Relaxed structures: amorphous C at 2.799 g/cm³

A learned potential made each cell by melting and quenching, and DFT then relaxed it at 0 K.

A cell of the glass, at a fixed density (C100), relaxed in r2SCAN+rVV10:
100
Lattice="8.9319 0 0 0 8.9319 0 0 0 8.9319" pbc="T T T"
C 4.469 0.47 0.058
C 8.73 3.042 0.124
C 8.089 8.354 0.063
C 8.048 1.717 0.237
C 3.972 3.659 0.246
C 5.449 3.772 0.319
C 5.677 1.105 0.377
C 1.093 3.318 0.44
C 1.169 6.352 0.479
C 6.726 6.509 0.452
C 4.652 5.042 0.577
C 2.226 8.629 0.654
C 7.702 5.206 0.77
C 3.465 0.285 1.09
C 0.065 5.871 1.19
C 1.738 7.452 1.264
C 1.776 2.699 1.543
C 7.807 8.582 1.474
C 6.076 3.577 1.627
C 7.657 1.17 1.665
C 3.251 3.15 1.66
C 6.725 7.448 1.735
C 6.086 1.204 1.84
C 7.084 4.44 1.932
C 4.233 5.351 1.997
C 5.463 7.642 2.385
C 4.1 2.204 2.471
C 5.572 2.522 2.497
C 3.315 4.42 2.488
C 3.819 0.682 2.573
C 1.064 2.053 2.56
C 0.038 6.518 2.558
C 1.319 7.364 2.614
C 7.984 7.682 2.623
C 8.504 1.904 2.68
C 4.586 6.585 2.711
C 5.295 0.15 2.822
C 7.272 4.822 3.3
C 2.587 4.64 3.716
C 8.323 5.674 3.671
C 1.576 8.219 3.655
C 2.667 0.339 3.799
C 1.723 1.56 3.819
C 7.857 2.335 3.83
C 6.373 2.707 3.89
C 3.903 6.69 3.952
C 8.043 8.22 4.06
C 6.411 4.153 4.229
C 2.807 5.945 4.209
C 5.685 0.359 4.291
C 5.637 1.84 4.812
C 2.057 3.909 4.786
C 0.523 8.115 4.761
C 7.034 8.729 4.779
C 2.119 2.462 4.935
C 8.701 5.796 4.988
C 0.872 1.583 5.064
C 8.482 2.249 5.104
C 5.488 4.741 5.133
C 3.393 0.371 5.342
C 0.763 6.751 5.302
C 4.498 7.146 5.267
C 4.786 8.673 5.291
C 2.135 6.207 5.497
C 5.645 6.15 5.522
C 4.545 2.531 5.613
C 3.241 1.898 5.782
C 4.558 4.026 5.834
C 0.675 0.308 5.917
C 2.067 4.771 6.044
C 7.942 5.3 6.179
C 3.177 6.992 6.246
C 5.611 1.739 6.33
C 6.769 6.246 6.26
C 7.059 8.724 6.334
C 7.968 2.082 6.396
C 5.462 0.22 6.584
C 3.023 8.436 6.585
C 8.363 0.684 6.82
C 3.497 4.605 6.809
C 1.739 0.051 6.992
C 7.183 7.403 6.974
C 6.667 2.373 7.132
C 2.845 2.228 7.241
C 1.117 4.726 7.245
C 8.573 4.734 7.24
C 3.331 6.144 7.502
C 2.028 1.313 7.69
C 4.404 8.561 7.666
C 3.148 3.574 7.912
C 4.444 7.006 8.142
C 6.519 3.441 8.221
C 1.893 5.727 8.258
C 8.746 0.538 8.362
C 1.83 4.163 8.39
C 7.403 7.379 8.356
C 1.384 0.299 8.453
C 6.703 1.859 8.534
C 7.868 4.167 8.488
C 5.261 6.259 8.911

A cell of the glass, at a fixed density (C100), relaxed in r2SCAN+rVV10:
100
Lattice="8.9319 0 0 0 8.9319 0 0 0 8.9319" pbc="T T T"
C 4.112 0.605 0.034
C 2.253 2.777 0.035
C 1.566 5.279 0.014
C 6.646 0.033 0.081
C 8.262 5.943 0.093
C 1.91 8.427 0.05
C 7.336 1.211 0.179
C 8.791 3.499 0.328
C 2.878 5.572 0.463
C 0.816 7.858 0.73
C 2.913 0.224 0.772
C 0.303 4.969 0.813
C 5.531 6.858 0.891
C 4.911 2.862 1.079
C 6.124 3.53 1.105
C 6.32 8.077 1.124
C 7.883 1.52 1.428
C 2.365 2.843 1.452
C 8.708 2.735 1.568
C 3.377 5.68 1.751
C 4.592 6.507 1.867
C 1.178 2.637 2.086
C 2.697 0.499 2.162
C 3.778 2.797 2.214
C 0.876 7.887 2.159
C 6.322 8.837 2.338
C 6.518 3.926 2.393
C 0.046 4.909 2.389
C 7.213 0.994 2.494
C 8.028 3.701 2.575
C 8.238 6.09 2.914
C 1.785 8.707 2.897
C 3.392 1.481 3.043
C 2.827 5.069 3.033
C 8.877 7.293 2.994
C 4.588 7.369 2.967
C 5.244 8.578 3.161
C 1.274 4.469 3.349
C 3.969 3.912 3.353
C 5.563 4.278 3.38
C 1.115 2.937 3.484
C 7.488 1.527 3.847
C 8.362 2.938 3.839
C 3.555 7.267 3.828
C 7.187 6.095 3.916
C 4.374 0.581 3.988
C 2.686 6.238 3.953
C 2.344 2.216 4.138
C 6.087 5.251 4.293
C 8.623 7.958 4.317
C 8.436 0.504 4.421
C 1.993 8.725 4.521
C 6.337 1.891 4.734
C 3.302 3.323 4.732
C 1.558 6.33 4.731
C 7.456 7.164 4.743
C 3.454 8.406 4.684
C 1.116 4.901 4.826
C 5.052 1.539 4.859
C 1.745 1.158 5.15
C 7.916 3.685 5.071
C 1.038 7.675 5.18
C 0.302 1.174 5.275
C 5.338 5.678 5.426
C 2.352 4.28 5.478
C 8.82 4.545 5.65
C 4.278 2.528 5.723
C 6.77 2.894 5.739
C 5.294 7.087 5.74
C 6.605 7.599 5.724
C 4.032 7.838 5.954
C 8.783 1.8 6.433
C 2.104 1.594 6.518
C 5.43 3.238 6.479
C 2.49 4.781 6.749
C 5.136 4.758 6.656
C 0.846 7.91 6.75
C 3.297 2.125 6.804
C 7.563 2.217 6.769
C 7.071 8.18 6.922
C 8.872 4.94 7.012
C 3.476 8.094 7.181
C 0.946 1.994 7.279
C 3.782 4.968 7.283
C 8.479 7.888 7.432
C 1.292 5.142 7.545
C 2.048 8.157 7.555
C 5.615 2.332 7.729
C 6.108 5.436 7.678
C 6.034 8.672 7.756
C 7.541 5.046 8.005
C 4.556 8.643 7.981
C 7.032 2.33 8.114
C 3.34 2.505 8.165
C 0.947 2.751 8.42
C 3.942 5.63 8.448
C 5.327 6.042 8.64
C 4.598 2.1 8.788
C 7.329 3.64 8.824
C 8.683 7.251 8.805

A cell of the glass, at a fixed density (C100), relaxed in r2SCAN+rVV10:
100
Lattice="8.9319 0 0 0 8.9319 0 0 0 8.9319" pbc="T T T"
C 0.303 5.149 0.047
C 3.496 0.856 0.117
C 3.166 7.422 0.171
C 6.948 3.213 0.341
C 7.339 1.81 0.416
C 8.823 6.43 0.365
C 1.428 3.102 0.666
C 4.181 3.087 0.715
C 3.679 4.408 0.761
C 6.408 0.988 1.059
C 0.758 4.296 1.123
C 6.243 5.386 1.067
C 6.8 8.456 1.076
C 2.551 0.889 1.271
C 6.773 4.098 1.429
C 1.718 2.03 1.494
C 2.752 7.463 1.501
C 8.795 6.995 1.584
C 8.193 8.295 1.718
C 5.429 1.441 1.979
C 4.553 2.55 1.987
C 3.411 5.034 1.987
C 6.088 7.653 2.094
C 2.252 8.684 2.056
C 2.843 6.296 2.22
C 6.02 6.285 2.159
C 0.679 4.868 2.52
C 8.74 0.244 2.595
C 0.392 6.234 2.609
C 8.489 1.686 2.696
C 0.957 2.06 2.654
C 6.989 3.753 2.877
C 5.407 0.712 3.144
C 3.423 4.306 3.189
C 1.151 8.571 3.204
C 4.032 3.07 3.261
C 5.879 8.362 3.263
C 7.549 2.555 3.413
C 5.751 5.774 3.443
C 2.495 6.462 3.641
C 1.029 7.058 3.678
C 6.346 4.604 3.858
C 1.325 1.896 4.034
C 1.105 4.458 4.046
C 3.638 7.26 4.069
C 2.585 5.045 4.202
C 4.833 1.144 4.321
C 4.928 6.591 4.398
C 4.202 2.335 4.514
C 1.196 0.473 4.552
C 1.116 3.057 4.698
C 5.808 7.832 4.659
C 7.301 2.246 4.769
C 0.295 6.668 4.949
C 8.675 0.189 5.12
C 0.357 5.287 5.116
C 3.555 8.217 5.146
C 4.868 0.048 5.25
C 6.214 4.292 5.251
C 7.632 1.034 5.421
C 6.966 7.333 5.46
C 2.249 8.801 5.497
C 6.565 3.048 5.637
C 3.179 5.113 5.587
C 8.397 7.752 5.642
C 4.472 5.96 5.733
C 3.878 2.673 5.904
C 0.822 3.184 6.075
C 3.249 3.831 6.304
C 0.299 4.457 6.297
C 5.695 5.246 6.285
C 3.896 7.226 6.382
C 6.652 6.413 6.528
C 5.184 0.427 6.645
C 6.69 0.885 6.689
C 1.877 8.183 6.675
C 6.206 2.408 6.935
C 2.577 6.846 6.898
C 4.643 1.905 7.041
C 8.532 8.075 7.211
C 1.094 2.381 7.275
C 7.822 5.987 7.352
C 4.687 8.084 7.421
C 0.829 8.792 7.376
C 8.776 5.016 7.53
C 2.781 3.955 7.644
C 7.451 0.08 7.709
C 0.491 1.168 7.747
C 5.807 4.692 7.705
C 5.811 7.124 7.933
C 6.379 3.452 8.014
C 1.827 3.105 8.183
C 2.903 6.312 8.248
C 8.075 7.047 8.266
C 8.19 1.128 8.447
C 4.084 2.052 8.532
C 3.168 5.014 8.508
C 3.754 8.518 8.512
C 6.879 7.924 8.586
C 5.824 5.718 8.662
